Relaxed crystal structures

LaPt2Be (P6222), relaxed in r2SCAN:
{"group": "P6_222", "cell": {"a": 6.026, "c": 7.102}, "sites": [["La", "3c", 0.5, 0, 0], ["Pt", "6i", 0.1328, 0.2656, 0], ["Be", "3d", 0.5, 0, 0.5]]}

LaMg2Ni (Cmcm), relaxed in r2SCAN:
{"group": "Cmcm", "cell": {"a": 4.303, "b": 10.081, "c": 8.23}, "sites": [["La", "4c", 0, 0.055, 0.25], ["Ni", "4c", 0, 0.7815, 0.25], ["Mg", "8f", 0, 0.3425, 0.0546]]}

LaMgZn2 (Fm-3m), relaxed in r2SCAN:
{"group": "Fm-3m", "cell": {"a": 7.062}, "sites": [["La", "4a", 0, 0, 0], ["Mg", "4b", 0.5, 0.5, 0.5], ["Zn", "8c", 0.25, 0.25, 0.25]]}

LaMgAl2 (Cmcm), relaxed in r2SCAN:
{"group": "Cmcm", "cell": {"a": 4.462, "b": 19.745, "c": 4.495}, "sites": [["La", "4c", 0, 0.0986, 0.25], ["Mg", "4c", 0, 0.7494, 0.25], ["Al", "4c", 0, 0.3389, 0.25], ["Al", "4c", 0, 0.4681, 0.25]]}

LaMgZn2 (Cmcm), relaxed in r2SCAN:
{"group": "Cmcm", "cell": {"a": 4.013, "b": 20.17, "c": 4.548}, "sites": [["La", "4c", 0, 0.0965, 0.25], ["Mg", "4c", 0, 0.7453, 0.25], ["Zn", "4c", 0, 0.3415, 0.25], ["Zn", "4c", 0, 0.469, 0.25]]}

LaMgZn2 (Cmcm), relaxed in PBEsol:
{"group": "Cmcm", "cell": {"a": 3.732, "b": 20.398, "c": 4.603}, "sites": [["La", "4c", 0, 0.0953, 0.25], ["Mg", "4c", 0, 0.741, 0.25], ["Zn", "4c", 0, 0.3424, 0.25], ["Zn", "4c", 0, 0.4686, 0.25]]}

LaCdAl2 (Cmcm), relaxed in r2SCAN:
{"group": "Cmcm", "cell": {"a": 4.448, "b": 19.251, "c": 4.481}, "sites": [["La", "4c", 0, 0.1016, 0.25], ["Cd", "4c", 0, 0.7493, 0.25], ["Al", "4c", 0, 0.3351, 0.25], ["Al", "4c", 0, 0.4676, 0.25]]}

LiLaAl2 (Cmcm), relaxed in r2SCAN:
{"group": "Cmcm", "cell": {"a": 4.466, "b": 20.339, "c": 4.32}, "sites": [["La", "4c", 0, 0.0954, 0.25], ["Li", "4c", 0, 0.7514, 0.25], ["Al", "4c", 0, 0.3398, 0.25], ["Al", "4c", 0, 0.4667, 0.25]]}

LaAgAl2 (Cmcm), relaxed in r2SCAN:
{"group": "Cmcm", "cell": {"a": 4.521, "b": 18.282, "c": 4.471}, "sites": [["La", "4c", 0, 0.106, 0.25], ["Ag", "4c", 0, 0.7503, 0.25], ["Al", "4c", 0, 0.3242, 0.25], ["Al", "4c", 0, 0.4653, 0.25]]}

LaMgAl2 (Cmmm), relaxed in r2SCAN:
{"group": "Cmmm", "cell": {"a": 4.47, "b": 19.797, "c": 4.469}, "sites": [["La", "4j", 0, 0.3487, 0.5], ["Mg", "2b", 0.5, 0, 0], ["Mg", "2d", 0, 0, 0.5], ["Al", "4i", 0, 0.0891, 0], ["Al", "4i", 0, 0.2182, 0]]}

LaThAl2 (Amm2), relaxed in r2SCAN:
{"group": "Amm2", "cell": {"a": 4.285, "b": 4.549, "c": 11.626}, "sites": [["La", "2a", 0, 0, 0.148], ["Th", "2b", 0.5, 0, 0.8607], ["Al", "2a", 0, 0, 0.4329], ["Al", "2b", 0.5, 0, 0.5671]]}

LaThAl2 (Amm2), no spin, relaxed in r2SCAN:
{"group": "Amm2", "cell": {"a": 4.239, "b": 4.558, "c": 11.666}, "sites": [["La", "2a", 0, 0, 0.148], ["Th", "2b", 0.5, 0, 0.8628], ["Al", "2a", 0, 0, 0.4335], ["Al", "2b", 0.5, 0, 0.5694]]}

LaThAl2 (Pmmn), relaxed in r2SCAN:
{"group": "Pmmn", "origin": 2, "cell": {"a": 4.259, "b": 4.533, "c": 11.73}, "sites": [["La", "2a", 0.25, 0.25, 0.8919], ["Th", "2b", 0.25, 0.75, 0.3968], ["Al", "2a", 0.25, 0.25, 0.1911], ["Al", "2b", 0.25, 0.75, 0.6754]]}

LaThAl2 (P21/m), relaxed in r2SCAN:
{"group": "P2_1/m", "cell": {"a": 8.498, "b": 4.278, "c": 6.236, "beta": 91.24}, "sites": [["La", "2e", 0.1786, 0.25, 0.1166], ["Th", "2e", 0.6763, 0.25, 0.3893], ["Al", "2e", 0.0352, 0.25, 0.6162], ["Al", "2e", 0.5295, 0.25, 0.8801]]}

LaPaAl2 (Amm2), relaxed in r2SCAN:
{"group": "Amm2", "cell": {"a": 4.179, "b": 4.42, "c": 11.549}, "sites": [["La", "2a", 0, 0, 0.152], ["Pa", "2b", 0.5, 0, 0.8598], ["Al", "2a", 0, 0, 0.4295], ["Al", "2b", 0.5, 0, 0.5645]]}

LaYAl2 (P21/m), relaxed in r2SCAN:
{"group": "P2_1/m", "cell": {"a": 8.358, "b": 4.309, "c": 6.13, "beta": 93.13}, "sites": [["La", "2e", 0.1768, 0.25, 0.1168], ["Y", "2e", 0.6767, 0.25, 0.3886], ["Al", "2e", 0.0365, 0.25, 0.6122], ["Al", "2e", 0.5298, 0.25, 0.8793]]}

LaThAl2 (I-4m2), relaxed in r2SCAN:
{"group": "I-4m2", "cell": {"a": 4.393, "c": 23.345}, "sites": [["La", "4f", 0, 0.5, 0.9454], ["Th", "4e", 0, 0, 0.3012], ["Al", "4f", 0, 0.5, 0.0956], ["Al", "4e", 0, 0, 0.1613]]}

LaThAl2 (Pmmn), relaxed in PBEsol:
{"group": "Pmmn", "origin": 2, "cell": {"a": 4.195, "b": 4.426, "c": 11.609}, "sites": [["La", "2a", 0.25, 0.25, 0.8926], ["Th", "2b", 0.25, 0.75, 0.3998], ["Al", "2a", 0.25, 0.25, 0.1896], ["Al", "2b", 0.25, 0.75, 0.6751]]}

LaMgAl2 (I41/amd), relaxed in r2SCAN:
{"group": "I4_1/amd", "origin": 1, "cell": {"a": 4.475, "c": 39.578}, "sites": [["La", "8e", 0, 0, 0.3259], ["Mg", "4a", 0, 0, 0], ["Mg", "4b", 0, 0, 0.5], ["Al", "8e", 0, 0, 0.2055], ["Al", "8e", 0, 0, 0.141]]}

LaMgAl2 (Cmcm), relaxed in r2SCAN:
{"group": "Cmcm", "cell": {"a": 6.944, "b": 11.345, "c": 4.793}, "sites": [["La", "4c", 0, 0.3447, 0.25], ["Mg", "4c", 0, 0.8497, 0.25], ["Al", "8g", 0.2097, 0.075, 0.25]]}
